Relaxed surfaces of ScHf2Ga3 (Imm2)

Miller indices refer to the conventional cell with roughly a = 3.9 Å, b = 3.9 Å, c = 60.9 Å. A slab's termination, or an adsorbate's site, needn't be the most stable one. Unless it was free, the lattice is the bulk crystal's, which may come from another functional.

A (116) slab (36 Ga, 24 Hf and 12 Sc atoms), relaxed in r2SCAN with the first 24 atoms held:
72
Lattice="5.4636 0 0 -0.1111 31.3769 0 0 0 21.1743" pbc="T T F"
Ga 2.88 4.181 10.137
Ga 4.227 9.411 10.137
Ga 2.843 14.679 10.147
Ga 4.19 19.885 10.141
Ga 2.806 25.119 10.142
Ga 4.153 30.331 10.137
Hf 0.148 4.738 10.288
Sc 1.496 10.05 10.31
Hf 0.111 15.213 10.292
Hf 1.459 20.523 10.314
Hf 0.074 25.662 10.289
Hf 1.421 30.967 10.31
Hf 4.264 1.634 10.863
Sc 2.88 6.848 10.858
Hf 4.227 12.162 10.881
Sc 2.843 17.349 10.87
Hf 4.19 22.567 10.867
Sc 2.806 27.797 10.867
Ga 1.533 2.238 11.026
Ga 0.148 7.482 11.03
Ga 1.496 12.711 11.03
Ga 0.111 17.969 11.038
Ga 1.459 23.172 11.03
Ga 0.074 28.412 11.033
Ga 0.27 4.835 7.392
Ga 0.199 15.343 7.396
Ga 1.296 20.646 7.43
Ga 0.228 25.775 7.404
Ga 1.266 31.087 7.426
Ga 1.166 10.152 7.506
Hf 2.919 5.457 7.806
Sc 3.962 10.758 7.768
Hf 2.847 15.945 7.803
Hf 2.876 26.39 7.805
Hf 4.164 0.292 7.857
Hf 4.083 21.229 7.863
Ga 4.22 2.992 8.209
Sc 0.053 7.542 8.212
Ga 2.772 8.218 8.248
Ga 4.144 13.482 8.244
Sc 0.079 18.061 8.238
Ga 2.798 18.719 8.22
Ga 4.162 23.928 8.221
Sc 0.06 28.5 8.233
Ga 2.776 29.162 8.213
Hf 1.483 2.326 8.326
Hf 1.4 12.89 8.324
Hf 1.423 23.259 8.328
Hf 2.995 3.993 12.849
Hf 2.962 14.503 12.848
Ga 0.245 3.401 12.938
Ga 1.627 8.676 12.922
Ga 0.215 13.911 12.939
Ga 1.52 19.144 12.92
Hf 4.229 19.859 12.857
Ga 0.164 24.34 12.939
Hf 2.916 24.938 12.852
Ga 1.488 29.582 12.917
Hf 4.197 30.295 12.852
Sc 4.346 9.353 12.954
Hf 1.563 0.912 13.314
Hf 1.48 21.85 13.318
Sc 0.445 6.131 13.399
Hf 1.531 11.442 13.366
Sc 0.333 16.637 13.415
Sc 0.298 27.072 13.409
Ga 3.237 6.736 13.658
Ga 3.164 17.299 13.676
Ga 3.127 27.732 13.674
Ga 4.194 1.538 13.776
Ga 4.174 12.058 13.789
Ga 4.11 22.481 13.778

A (116) slab (36 Ga, 24 Hf and 12 Sc atoms), relaxed in r2SCAN with the first 36 atoms held:
72
Lattice="5.4636 0 0 -0.1111 31.3769 0 0 0 21.1743" pbc="T T F"
Ga 0.27 4.835 6.142
Ga 0.199 15.343 6.146
Ga 1.296 20.646 6.18
Ga 0.228 25.775 6.154
Ga 1.266 31.087 6.176
Ga 1.166 10.152 6.256
Sc 3.962 10.758 6.518
Hf 4.164 0.292 6.607
Hf 2.919 5.457 6.556
Hf 2.847 15.945 6.553
Hf 4.083 21.229 6.613
Hf 2.876 26.39 6.555
Ga 4.22 2.992 6.959
Sc 0.053 7.542 6.962
Ga 2.772 8.218 6.998
Ga 4.144 13.482 6.994
Sc 0.079 18.061 6.988
Ga 2.798 18.719 6.97
Ga 4.162 23.928 6.971
Sc 0.06 28.5 6.983
Ga 2.776 29.162 6.963
Hf 1.483 2.326 7.076
Hf 1.4 12.89 7.074
Hf 1.423 23.259 7.078
Ga 2.88 4.181 8.887
Ga 4.227 9.411 8.887
Ga 2.843 14.679 8.897
Ga 4.19 19.885 8.891
Ga 2.806 25.119 8.892
Ga 4.153 30.331 8.887
Hf 0.148 4.738 9.038
Hf 0.111 15.213 9.042
Hf 0.074 25.662 9.039
Sc 1.496 10.05 9.06
Hf 1.459 20.523 9.064
Hf 1.421 30.967 9.06
Sc 2.79 6.858 9.496
Hf 4.35 12.189 9.547
Sc 2.74 17.374 9.504
Sc 2.715 27.816 9.496
Hf 4.333 1.648 9.577
Hf 4.252 22.582 9.579
Ga 1.556 2.266 9.758
Ga 0.101 7.486 9.825
Ga 1.565 12.726 9.767
Ga 0.078 17.969 9.796
Ga 1.476 23.202 9.762
Ga 0.055 28.414 9.785
Hf 3.055 3.985 11.572
Ga 1.682 8.698 11.649
Hf 3.015 14.501 11.572
Hf 4.249 19.881 11.599
Hf 2.947 24.941 11.582
Ga 1.517 29.589 11.649
Hf 4.224 30.312 11.593
Ga 0.3 3.416 11.701
Sc 4.399 9.395 11.697
Ga 0.263 13.925 11.683
Ga 1.544 19.153 11.653
Ga 0.193 24.353 11.694
Hf 1.596 0.918 12.046
Hf 1.488 21.857 12.05
Hf 1.548 11.452 12.11
Sc 0.589 6.132 12.159
Sc 0.414 16.637 12.165
Sc 0.369 27.075 12.157
Ga 3.386 6.749 12.276
Ga 3.238 17.305 12.329
Ga 3.192 27.739 12.33
Ga 4.232 1.549 12.511
Ga 4.205 12.078 12.509
Ga 4.124 22.497 12.51

A (116) slab with N added as an adsorbate (36 Ga, 24 Hf, 1 N and 12 Sc atoms), relaxed in r2SCAN with the first 36 atoms held:
73
Lattice="5.4636 0 0 -0.1111 31.3769 0 0 0 21.1743" pbc="T T F"
Ga 0.27 4.835 6.142
Ga 0.199 15.343 6.146
Ga 1.296 20.646 6.18
Ga 0.228 25.775 6.154
Ga 1.266 31.087 6.176
Ga 1.166 10.152 6.256
Sc 3.962 10.758 6.518
Hf 4.164 0.292 6.607
Hf 2.919 5.457 6.556
Hf 2.847 15.945 6.553
Hf 4.083 21.229 6.613
Hf 2.876 26.39 6.555
Ga 4.22 2.992 6.959
Sc 0.053 7.542 6.962
Ga 2.772 8.218 6.998
Ga 4.144 13.482 6.994
Sc 0.079 18.061 6.988
Ga 2.798 18.719 6.97
Ga 4.162 23.928 6.971
Sc 0.06 28.5 6.983
Ga 2.776 29.162 6.963
Hf 1.483 2.326 7.076
Hf 1.4 12.89 7.074
Hf 1.423 23.259 7.078
Ga 2.88 4.181 8.887
Ga 4.227 9.411 8.887
Ga 2.843 14.679 8.897
Ga 4.19 19.885 8.891
Ga 2.806 25.119 8.892
Ga 4.153 30.331 8.887
Hf 0.148 4.738 9.038
Hf 0.111 15.213 9.042
Hf 0.074 25.662 9.039
Sc 1.496 10.05 9.06
Hf 1.459 20.523 9.064
Hf 1.421 30.967 9.06
Sc 2.794 6.861 9.508
Hf 4.343 12.187 9.541
Sc 2.741 17.37 9.506
Hf 4.23 22.554 9.528
Hf 4.303 1.652 9.577
Sc 2.721 27.822 9.588
Ga 1.532 2.275 9.752
Ga 0.105 7.491 9.814
Ga 1.556 12.724 9.765
Ga 0.081 17.961 9.781
Ga 1.442 23.185 9.755
Ga 0.033 28.371 9.856
Hf 3.013 4.018 11.574
Hf 2.984 14.493 11.577
Ga 1.513 19.124 11.649
Hf 4.215 19.824 11.589
Ga 0.104 24.298 11.644
Hf 2.859 24.868 11.645
Ga 1.499 29.686 11.604
Hf 4.256 30.424 11.58
Ga 0.265 3.456 11.69
Ga 1.658 8.7 11.653
Sc 4.377 9.385 11.693
Ga 0.233 13.915 11.677
Hf 1.414 21.814 12.047
Hf 1.562 0.981 12.062
Hf 1.518 11.448 12.108
Sc 0.532 6.157 12.168
Sc 0.361 16.625 12.165
Sc 0.498 27.05 12.245
Ga 3.33 6.769 12.314
Ga 3.185 17.276 12.345
Ga 4.2 1.615 12.525
Ga 4.178 12.071 12.506
Ga 4.084 22.412 12.496
N 2.411 26.543 12.604
Ga 3.303 28.191 12.693

A (116) slab with N added as an adsorbate (36 Ga, 24 Hf, 1 N and 12 Sc atoms), relaxed in r2SCAN with the first 36 atoms held:
73
Lattice="5.4636 0 0 -0.1111 31.3769 0 0 0 21.1743" pbc="T T F"
Ga 4.194 1.538 6.148
Ga 4.174 12.058 6.136
Ga 4.11 22.481 6.147
Ga 3.164 17.299 6.249
Ga 3.237 6.736 6.266
Ga 3.127 27.732 6.251
Sc 0.445 6.131 6.525
Sc 0.333 16.637 6.509
Sc 0.298 27.072 6.515
Hf 1.563 0.912 6.611
Hf 1.531 11.442 6.558
Hf 1.48 21.85 6.606
Ga 0.245 3.401 6.986
Ga 1.627 8.676 7.003
Sc 4.346 9.353 6.97
Ga 0.215 13.911 6.985
Ga 1.52 19.144 7.005
Ga 0.164 24.34 6.985
Ga 1.488 29.582 7.007
Hf 2.995 3.993 7.075
Hf 2.962 14.503 7.076
Hf 4.229 19.859 7.067
Hf 2.916 24.938 7.072
Hf 4.197 30.295 7.072
Ga 1.533 2.238 8.898
Ga 0.148 7.482 8.894
Ga 1.496 12.711 8.894
Ga 0.111 17.969 8.887
Ga 1.459 23.172 8.894
Ga 0.074 28.412 8.891
Hf 4.227 12.162 9.043
Hf 4.264 1.634 9.062
Sc 2.88 6.848 9.066
Sc 2.843 17.349 9.054
Hf 4.19 22.567 9.058
Sc 2.806 27.797 9.058
Hf 0.071 4.686 9.549
Hf 0.01 15.225 9.498
Hf -0.027 25.649 9.517
Hf 1.497 20.52 9.562
Hf 1.459 30.95 9.574
Ga 2.86 4.146 9.771
Ga 2.81 14.686 9.757
Ga 4.19 19.856 9.772
Ga 2.771 25.11 9.764
Ga 4.157 30.29 9.776
Ga 4.241 9.4 9.863
Sc 1.505 10.115 9.874
Hf 1.49 2.274 11.579
Hf 1.39 12.981 11.561
Hf 1.421 23.263 11.579
Ga 4.229 2.91 11.666
Sc 5.38 7.324 11.666
Ga 2.691 8 11.662
Ga 4.147 13.509 11.67
Sc 0.07 18.089 11.674
Ga 2.785 18.732 11.693
Ga 4.167 23.922 11.676
Sc 0.052 28.48 11.678
Ga 2.767 29.13 11.697
N 1.785 11.088 12.031
Hf 4.058 21.234 12.046
Hf 4.151 0.24 12.07
Hf 2.919 5.323 12.148
Hf 2.874 15.987 12.113
Hf 2.91 26.379 12.109
Sc 3.779 10.724 12.177
Ga 0.27 4.706 12.528
Ga 0.18 15.414 12.489
Ga 1.273 20.653 12.466
Ga 0.247 25.76 12.466
Ga 1.253 31.042 12.479
Ga 0.905 9.558 12.778

A (116) slab with N added as an adsorbate (36 Ga, 24 Hf, 1 N and 12 Sc atoms), relaxed in r2SCAN with the first 36 atoms held:
73
Lattice="5.4636 0 0 -0.1111 31.3769 0 0 0 21.1743" pbc="T T F"
Ga 4.194 1.538 6.148
Ga 4.174 12.058 6.136
Ga 4.11 22.481 6.147
Ga 3.164 17.299 6.249
Ga 3.237 6.736 6.266
Ga 3.127 27.732 6.251
Sc 0.445 6.131 6.525
Sc 0.333 16.637 6.509
Sc 0.298 27.072 6.515
Hf 1.563 0.912 6.611
Hf 1.531 11.442 6.558
Hf 1.48 21.85 6.606
Ga 0.245 3.401 6.986
Ga 1.627 8.676 7.003
Sc 4.346 9.353 6.97
Ga 0.215 13.911 6.985
Ga 1.52 19.144 7.005
Ga 0.164 24.34 6.985
Ga 1.488 29.582 7.007
Hf 2.995 3.993 7.075
Hf 2.962 14.503 7.076
Hf 4.229 19.859 7.067
Hf 2.916 24.938 7.072
Hf 4.197 30.295 7.072
Ga 1.533 2.238 8.898
Ga 0.148 7.482 8.894
Ga 1.496 12.711 8.894
Ga 0.111 17.969 8.887
Ga 1.459 23.172 8.894
Ga 0.074 28.412 8.891
Hf 4.227 12.162 9.043
Hf 4.264 1.634 9.062
Sc 2.88 6.848 9.066
Sc 2.843 17.349 9.054
Hf 4.19 22.567 9.058
Sc 2.806 27.797 9.058
Hf 0.047 4.719 9.532
Sc 1.592 10.024 9.53
Hf 0.032 15.2 9.468
Hf -0.031 25.652 9.516
Hf 1.499 20.519 9.563
Hf 1.461 30.96 9.576
Ga 2.842 4.167 9.773
Ga 4.291 9.421 9.828
Ga 2.8 14.68 9.774
Ga 4.188 19.845 9.781
Ga 2.767 25.112 9.763
Ga 4.158 30.295 9.779
Ga 4.218 13.444 11.495
Hf 1.466 2.323 11.582
Hf 1.41 23.27 11.58
Ga 4.211 2.988 11.698
Sc 0.058 7.543 11.698
Ga 2.782 8.22 11.68
Sc 0.089 18.099 11.671
Ga 2.786 18.735 11.723
Ga 4.157 23.932 11.674
Sc 0.045 28.499 11.681
Ga 2.76 29.155 11.706
Hf 1.446 12.978 11.763
Hf 4.07 21.238 12.049
Hf 4.13 0.289 12.053
Hf 2.942 5.46 12.103
Hf 2.904 26.395 12.104
Sc 3.964 10.749 12.196
Hf 2.775 15.868 12.228
Ga 1.163 10.126 12.386
Ga 0.281 4.829 12.476
Ga -0.014 15.447 12.545
Ga 1.288 20.67 12.47
Ga 0.24 25.773 12.463
Ga 1.233 31.081 12.471
N 1.622 14.509 13.056
